Relaxed structures: P6/mmm SrPd5(0001) on Pm-3m VRh3(111)

1 cell of SrPd5(0001) on 1 of VRh3(111), with [2-1-10] along [10-1]; the film is strained by −1.1% and −1.1% in the plane and +1.1% along its normal. The learned potential PET-MAD placed the film on the substrate, for up to three pairs of terminations. DFT then relaxed up to 6 Å on each side of the interface, with the rest of the substrate held and the rest of the film rigid, and the same atoms of each slab alone.

The interface (15 Pd, 18 Rh, 3 Sr and 6 V atoms), relaxed in r2SCAN+rVV10:
42
Lattice="5.3306 0 0 -2.6653 4.6164 0 0 0 38.4" pbc="T T F"
Rh 0.001 1.569 7.205
Rh -1.319 3.835 7.202
Rh 1.304 3.842 7.203
V 2.668 1.541 7.361
V -0.008 3.082 9.226
Rh 1.324 0.768 9.36
Rh 4 0.769 9.361
Rh 2.662 3.086 9.36
Rh 2.666 0.004 11.523
Rh 1.334 2.305 11.524
Rh 3.993 2.308 11.524
V 0.005 0.003 11.581
V 2.667 1.538 13.637
Rh 0 1.538 13.691
Rh -1.329 3.846 13.693
Rh 1.335 3.848 13.691
Rh 1.327 0.769 15.859
Rh 4.001 0.768 15.86
Rh 2.664 3.084 15.858
V 0 3.079 15.988
Rh -1.327 2.316 17.992
Rh 1.324 2.314 17.993
V -2.661 4.614 17.961
Rh -0.003 4.609 17.992
Pd -0.003 1.528 20.186
Pd -1.344 3.854 20.189
Pd 1.341 3.856 20.186
Sr 2.666 1.538 22.387
Pd -0.006 3.081 22.407
Pd -2.657 4.612 22.411
Pd 0 1.539 24.619
Pd -1.332 3.846 24.625
Pd 1.333 3.847 24.619
Pd -0.001 0.001 26.823
Sr 2.663 1.538 26.763
Pd -0.001 3.078 26.824
Pd -0.001 1.54 29.019
Pd -1.335 3.846 29.02
Pd 1.333 3.847 29.019
Sr 2.663 1.541 30.961
Pd -0.001 0.004 31.248
Pd 0 3.083 31.25

The strained slab of P6/mmm SrPd5(0001) alone (15 Pd and 3 Sr atoms), relaxed in r2SCAN+rVV10:
18
Lattice="5.3306 0 0 -2.6653 4.6164 0 0 0 25.6" pbc="T T F"
Pd 0.003 1.537 7.317
Pd -1.329 3.846 7.313
Pd 1.336 3.845 7.316
Sr 2.668 1.536 9.355
Pd 0.002 3.075 9.513
Pd -2.661 4.613 9.513
Pd 0.003 1.536 11.686
Pd -1.33 3.844 11.689
Pd 1.335 3.844 11.686
Sr 2.666 1.534 13.824
Pd 0.002 3.073 13.886
Pd -2.663 4.613 13.885
Pd 0.003 1.535 16.081
Pd -1.331 3.842 16.082
Pd 1.336 3.842 16.081
Sr 2.667 1.536 18.023
Pd 0.003 3.078 18.312
Pd -2.662 4.616 18.31

The interface (15 Pd, 18 Rh, 3 Sr and 6 V atoms), relaxed in r2SCAN+rVV10:
42
Lattice="5.3306 0 0 -2.6653 4.6164 0 0 0 38.4" pbc="T T F"
Rh 0.001 1.569 7.162
Rh -1.319 3.835 7.16
Rh 1.304 3.842 7.16
V 2.668 1.541 7.319
V -0.008 3.082 9.183
Rh 1.324 0.768 9.318
Rh 4 0.769 9.318
Rh 2.662 3.086 9.318
V 0.005 0.003 11.539
Rh 2.666 0.004 11.48
Rh 1.334 2.305 11.481
Rh 3.993 2.308 11.482
Rh 0 1.542 13.649
V 2.679 1.532 13.604
Rh 1.331 3.848 13.649
Rh -1.329 3.846 13.651
Rh 1.317 0.769 15.812
Rh 3.987 0.778 15.818
Rh 2.657 3.094 15.812
V -0.05 3.111 15.914
Rh 1.243 2.359 17.892
V -2.6 4.58 17.936
Rh 2.607 0.023 17.98
Rh 3.949 2.357 17.98
Pd 4.203 0.665 20.105
Pd -1.214 3.788 20.205
Sr 1.511 2.219 20.788
Pd -1.168 2.228 22.459
Pd -2.51 4.541 22.478
Pd 0.164 4.535 22.457
Pd 4.15 0.695 24.682
Pd -1.182 3.775 24.679
Sr 1.484 2.235 24.807
Pd -1.187 2.239 26.898
Pd -2.519 4.546 26.897
Pd 0.148 4.544 26.898
Pd 4.149 0.703 29.081
Pd -1.184 3.782 29.082
Sr 1.482 2.242 29.164
Pd -1.184 2.241 31.298
Pd -2.521 4.548 31.298
Pd 0.145 4.549 31.296

The strained slab of P6/mmm SrPd5(0001) alone (15 Pd and 3 Sr atoms), relaxed in r2SCAN+rVV10:
18
Lattice="5.3306 0 0 -2.6653 4.6164 0 0 0 25.6" pbc="T T F"
Pd 4.105 0.725 7.269
Pd -1.22 3.8 7.269
Sr 1.442 2.262 7.577
Pd -1.223 2.262 9.517
Pd -2.556 4.57 9.517
Pd 0.109 4.57 9.517
Pd 4.11 0.72 11.714
Pd -1.228 3.802 11.714
Sr 1.441 2.261 11.777
Pd -1.224 2.261 13.912
Pd -2.557 4.568 13.911
Pd 0.11 4.567 13.912
Pd 4.112 0.726 16.095
Pd -1.221 3.804 16.096
Sr 1.445 2.265 16.178
Pd -1.222 2.264 18.312
Pd -2.559 4.57 18.312
Pd 0.108 4.571 18.31
